Relaxed surfaces of Ga2C3N6 (R-3c)

Miller indices refer to the conventional cell with roughly a = 5.6 Å, c = 27.6 Å. A slab's termination, or an adsorbate's site, needn't be the most stable one. Unless it was free, the lattice is the bulk crystal's, which may come from another functional.

A (10-11) slab (18 C, 12 Ga and 36 N atoms), relaxed in r2SCAN with the first 28 atoms held:
66
Lattice="5.5889 0 0 -2.7945 9.4022 0 0 0 27.8678" pbc="T T F"
N -1.712 8.616 11.214
C -1.925 7.416 11.258
N 3.417 6.226 11.361
N 2.172 4.007 11.738
C 1.925 2.817 11.842
N 1.712 1.616 11.885
Ga 0 0.62 12.333
N 1.09 8.801 12.276
C 1.055 7.675 12.742
Ga 2.794 5.327 13.151
N 1.09 6.548 13.208
C -0.87 3.13 13.642
N -1.082 4.331 13.598
N 4.967 1.94 13.745
N -2.172 9.123 14.123
C -1.925 7.933 14.226
N -1.712 6.733 14.269
N 1.704 4.516 14.66
Ga 0 5.737 14.717
C 1.739 3.389 15.126
Ga 0 1.041 15.535
N 1.704 2.262 15.592
N 3.877 0.045 15.983
C 0.87 8.247 16.026
N 0.622 7.057 16.129
N -0.622 4.837 16.507
C -0.87 3.647 16.61
N 4.507 2.447 16.654
N 3.819 0.877 6.511
C 4.303 1.988 6.682
N -0.769 3.088 6.736
N -1.217 7.998 7.182
Ga 2.631 0.097 7.665
C -1.332 6.929 7.706
Ga -0.382 4.228 8.126
N -1.482 5.803 8.234
C 1.657 2.687 8.621
N 1.747 1.496 8.666
N 1.486 3.929 8.66
N 0.604 8.806 9.31
N 1.419 6.516 9.449
C 1.058 7.64 9.39
N 4.234 3.693 9.74
Ga 2.774 5.154 9.712
C 4.368 2.635 10.344
Ga 2.792 0.271 10.925
N 4.441 1.568 10.911
Ga 2.797 1.391 16.943
N 1.148 0.094 16.956
C -1.573 8.428 17.524
N -1.439 7.371 18.128
Ga 0.021 5.91 18.156
N 1.376 4.548 18.419
C 1.737 3.423 18.478
N 2.19 2.257 18.558
N 3.842 0.165 19.202
N 1.308 7.134 19.208
C 1.138 8.376 19.246
N -1.313 5.26 19.634
Ga 3.177 6.835 19.741
Ga 2.958 1.564 20.203
C 4.127 4.135 20.162
N 4.011 3.066 20.685
N -2.026 7.975 21.131
C -1.509 9.076 21.186
N 1.77 0.784 21.356

A (01-12) slab (18 C, 12 Ga and 36 N atoms), relaxed in r2SCAN:
66
Lattice="5.5889 0 0 0 9.8087 0 0 0 26.903" pbc="T T F"
N 2.433 0.985 7.148
N 0.362 5.89 7.148
C 2.05 2.062 7.536
C 0.744 6.966 7.536
N 1.759 3.195 7.952
N 1.035 8.099 7.952
Ga 0.239 4.336 8.22
Ga 2.556 9.24 8.22
N 4.478 3.139 8.824
N 3.905 8.043 8.824
N 4.823 0.727 8.897
C 4.706 1.905 8.881
N 3.561 5.632 8.897
C 3.678 6.809 8.881
Ga 2.842 3.94 9.656
Ga 5.542 8.844 9.656
N 1.75 0.012 9.916
N 1.045 4.916 9.916
C 1.969 1.129 10.359
C 0.826 6.034 10.359
N 2.218 2.244 10.776
N 0.576 7.148 10.776
N 3.451 4.36 11.552
N 4.933 9.265 11.552
C 4.705 0.554 12.033
C 3.678 5.458 12.033
N 4.511 1.634 12.566
N 3.873 6.538 12.566
Ga 2.8 2.726 12.67
Ga 5.583 7.63 12.67
N 1.093 3.756 13.321
N 1.701 8.66 13.321
C 1.738 0.064 13.452
C 1.057 4.968 13.452
N 1.701 1.276 13.582
N 1.093 6.181 13.582
Ga 5.583 2.306 14.233
Ga 2.8 7.21 14.233
N 3.873 3.398 14.337
N 4.511 8.302 14.337
C 3.678 4.478 14.87
C 4.705 9.382 14.87
N 4.933 0.671 15.351
N 3.451 5.576 15.351
N 0.576 2.788 16.127
N 2.218 7.692 16.127
C 0.826 3.903 16.544
C 1.969 8.807 16.544
N 1.75 0.116 16.987
N 1.045 5.02 16.987
Ga 5.542 1.092 17.247
Ga 2.842 5.996 17.247
C 3.678 3.127 18.022
N 3.561 4.305 18.006
C 4.706 8.032 18.022
N 4.823 9.209 18.006
N 3.905 1.893 18.079
N 4.478 6.798 18.079
Ga 2.556 0.696 18.683
Ga 0.239 5.6 18.683
N 1.035 1.837 18.951
N 1.759 6.741 18.951
C 0.744 2.97 19.367
C 2.05 7.874 19.367
N 0.362 4.047 19.755
N 2.433 8.951 19.755

A (10-10) slab (42 C, 28 Ga and 84 N atoms), relaxed in r2SCAN:
154
Lattice="5.5889 0 0 0 27.7881 0 0 0 24.1604" pbc="T T F"
N 3.899 1.067 6.466
N 1.69 14.961 6.466
N 3.936 12.679 6.727
N 1.653 26.573 6.727
C 4.318 2.167 6.837
C 1.271 16.061 6.837
C 4.033 11.525 7.034
C 1.556 25.419 7.034
N 4.761 3.261 7.077
N 0.828 17.155 7.077
N 4.139 10.312 7.324
N 1.45 24.206 7.324
N 0.519 5.89 7.435
C 0.8 7.037 7.4
N 0.985 8.294 7.383
N 5.07 19.784 7.435
C 4.789 20.931 7.4
N 4.604 22.188 7.383
Ga 2.739 0.129 7.498
Ga 2.849 14.023 7.498
Ga 2.583 9.245 7.719
Ga 3.006 23.139 7.719
Ga 5.324 4.383 8.44
Ga 0.265 18.277 8.44
N 1.431 10.596 8.537
N 4.158 24.49 8.537
N 3.787 8.092 8.64
N 1.802 21.986 8.64
C 3.764 6.878 8.818
Ga 5.408 9.356 8.78
C 1.729 11.755 8.787
C 1.825 20.772 8.818
Ga 0.181 23.25 8.78
C 3.859 25.649 8.787
N 2 1.195 8.937
N 3.589 15.089 8.937
C 1.735 2.391 8.971
N 3.778 5.686 9.006
N 2.059 12.907 8.98
C 3.854 16.285 8.971
N 1.81 19.58 9.006
N 3.53 26.801 8.98
N 1.493 3.582 9.095
N 4.096 17.476 9.095
N 4.332 3.486 10.075
N 1.257 17.38 10.075
N 0.59 8.319 10.338
N 4.728 10.461 10.335
N 4.998 22.213 10.338
N 0.861 24.355 10.335
N 1.197 5.96 10.444
C 0.939 7.121 10.387
N 4.392 19.854 10.444
C 4.65 21.015 10.387
C 4.434 2.341 10.467
Ga 2.691 4.708 10.46
C 4.598 11.647 10.541
C 1.155 16.235 10.467
Ga 2.898 18.602 10.46
C 0.991 25.541 10.541
Ga 2.802 0.016 10.653
Ga 2.787 13.91 10.653
N 4.46 1.175 10.837
N 4.468 12.837 10.821
N 1.129 15.069 10.837
N 1.121 26.731 10.821
N 1.699 1.175 11.922
N 1.652 12.783 11.903
N 3.89 15.069 11.922
N 3.937 26.677 11.903
C 1.851 2.386 12.02
Ga 5.575 9.172 12.01
C 3.738 16.28 12.02
Ga 0.014 23.066 12.01
N 2.044 3.582 12.081
N 3.545 5.68 12.08
C 3.738 6.877 12.14
C 1.676 11.578 12.08
N 3.545 17.476 12.081
N 2.044 19.574 12.08
C 1.851 20.771 12.14
C 3.913 25.472 12.08
Ga 0.014 0.09 12.15
N 3.89 8.087 12.238
Ga 5.575 13.984 12.15
N 1.699 21.981 12.238
N 1.652 10.374 12.257
N 3.937 24.268 12.257
N 1.129 8.088 13.323
N 4.468 10.32 13.339
N 4.46 21.982 13.323
N 1.121 24.214 13.339
Ga 2.787 9.247 13.508
Ga 2.802 23.141 13.508
C 4.598 11.51 13.62
C 0.991 25.404 13.62
N 4.392 3.303 13.716
Ga 2.898 4.555 13.7
C 1.155 6.921 13.694
N 1.197 17.197 13.716
Ga 2.691 18.449 13.7
C 4.434 20.815 13.694
N 4.998 0.944 13.822
C 4.65 2.142 13.773
N 4.728 12.696 13.825
N 0.59 14.838 13.822
C 0.939 16.036 13.773
N 0.861 26.59 13.825
N 1.257 5.777 14.085
N 4.332 19.671 14.085
N 4.096 5.68 15.065
N 1.493 19.575 15.065
N 1.81 3.577 15.155
C 3.854 6.872 15.189
N 3.589 8.068 15.223
N 2.059 10.25 15.181
N 3.778 17.471 15.155
C 1.735 20.766 15.189
N 2 21.962 15.223
N 3.53 24.144 15.181
C 1.825 2.385 15.342
C 3.764 16.279 15.342
C 1.729 11.401 15.374
Ga 5.408 13.801 15.38
C 3.859 25.296 15.374
Ga 0.181 27.695 15.38
N 1.802 1.171 15.52
N 3.787 15.065 15.52
N 1.431 12.56 15.624
N 4.158 26.454 15.624
Ga 0.265 4.88 15.721
Ga 5.324 18.774 15.721
Ga 3.006 0.017 16.442
Ga 2.583 13.911 16.442
N 5.07 3.373 16.726
Ga 2.849 9.134 16.662
N 0.519 17.267 16.726
Ga 2.739 23.028 16.662
N 4.604 0.969 16.777
C 4.789 2.226 16.761
N 4.139 12.845 16.837
N 0.985 14.863 16.777
C 0.8 16.12 16.761
N 1.45 26.739 16.837
N 0.828 6.002 17.083
C 4.033 11.632 17.126
N 4.761 19.896 17.083
C 1.556 25.526 17.126
C 1.271 7.096 17.323
C 4.318 20.99 17.323
N 3.936 10.478 17.433
N 1.653 24.372 17.433
N 1.69 8.196 17.694
N 3.899 22.09 17.694

A (11-20) slab (24 C, 16 Ga and 48 N atoms), relaxed in r2SCAN:
88
Lattice="9.6803 0 0 3.2268 9.2627 0 0 0 24.5035" pbc="T T F"
N 2.11 0.839 6.91
N 4.343 3.792 6.91
N 7.752 1.13 6.957
C 8.067 2.316 7.001
N 8.382 3.502 6.957
C 1.831 1.97 7.225
C 4.623 2.661 7.225
N 4.818 1.489 7.578
N 1.636 3.143 7.578
Ga 6.38 0.451 8.018
Ga 9.754 4.18 8.018
Ga 3.36 0.105 8.158
Ga 3.093 4.526 8.158
N 11.139 5.628 8.226
N 8.221 8.266 8.226
C 11.112 6.796 8.707
C 8.249 7.098 8.707
N 4.423 5.798 9.136
N 8.278 5.975 9.113
C 4.84 6.947 9.073
N 11.082 7.919 9.113
N 5.257 8.096 9.136
N 6.776 1.1 9.845
N 9.358 3.531 9.845
N 3.021 1.115 9.886
C 3.227 2.316 9.916
N 3.432 3.516 9.886
C 6.584 2.298 10.047
C 9.55 2.333 10.047
N 9.694 1.142 10.232
N 6.44 3.49 10.232
Ga 1.617 0.033 10.843
Ga 4.836 4.599 10.843
Ga 8.076 4.769 10.816
Ga 11.284 9.125 10.816
N 6.436 5.761 11.434
N 3.244 8.133 11.434
C 3.33 6.941 11.7
C 6.35 6.953 11.7
N 3.475 5.757 11.932
N 9.428 5.754 11.911
C 9.68 6.947 11.87
N 6.206 8.137 11.932
N 9.933 8.141 11.911
N 1.861 1.125 12.572
N 7.814 1.122 12.592
C 8.067 2.316 12.633
N 4.592 3.506 12.572
N 8.32 3.509 12.592
C 1.717 2.309 12.804
C 4.736 2.322 12.804
N 4.823 1.13 13.07
N 1.631 3.502 13.07
Ga 6.463 0.137 13.687
Ga 9.671 4.494 13.687
Ga 3.231 4.664 13.66
Ga 6.45 9.23 13.66
N 11.307 5.773 14.271
N 8.054 8.121 14.271
C 8.197 6.93 14.456
C 11.163 6.964 14.456
N 4.634 5.747 14.617
C 4.84 6.947 14.588
N 5.046 8.147 14.617
N 8.389 5.732 14.658
N 10.971 8.162 14.658
N 2.81 1.167 15.367
N 6.665 1.343 15.39
C 3.227 2.316 15.431
N 9.469 3.288 15.39
N 3.644 3.464 15.367
C 9.498 2.165 15.796
C 6.635 2.467 15.796
N 9.526 0.997 16.277
N 6.608 3.635 16.277
Ga 4.974 4.736 16.346
Ga 4.706 9.158 16.346
Ga 7.993 5.082 16.485
Ga 11.368 8.812 16.485
N 6.431 6.12 16.926
N 3.249 7.774 16.926
C 3.444 6.601 17.279
C 6.236 7.293 17.279
N 9.365 5.761 17.547
C 9.68 6.947 17.502
N 9.995 8.133 17.547
N 3.724 5.471 17.593
N 5.957 8.423 17.593
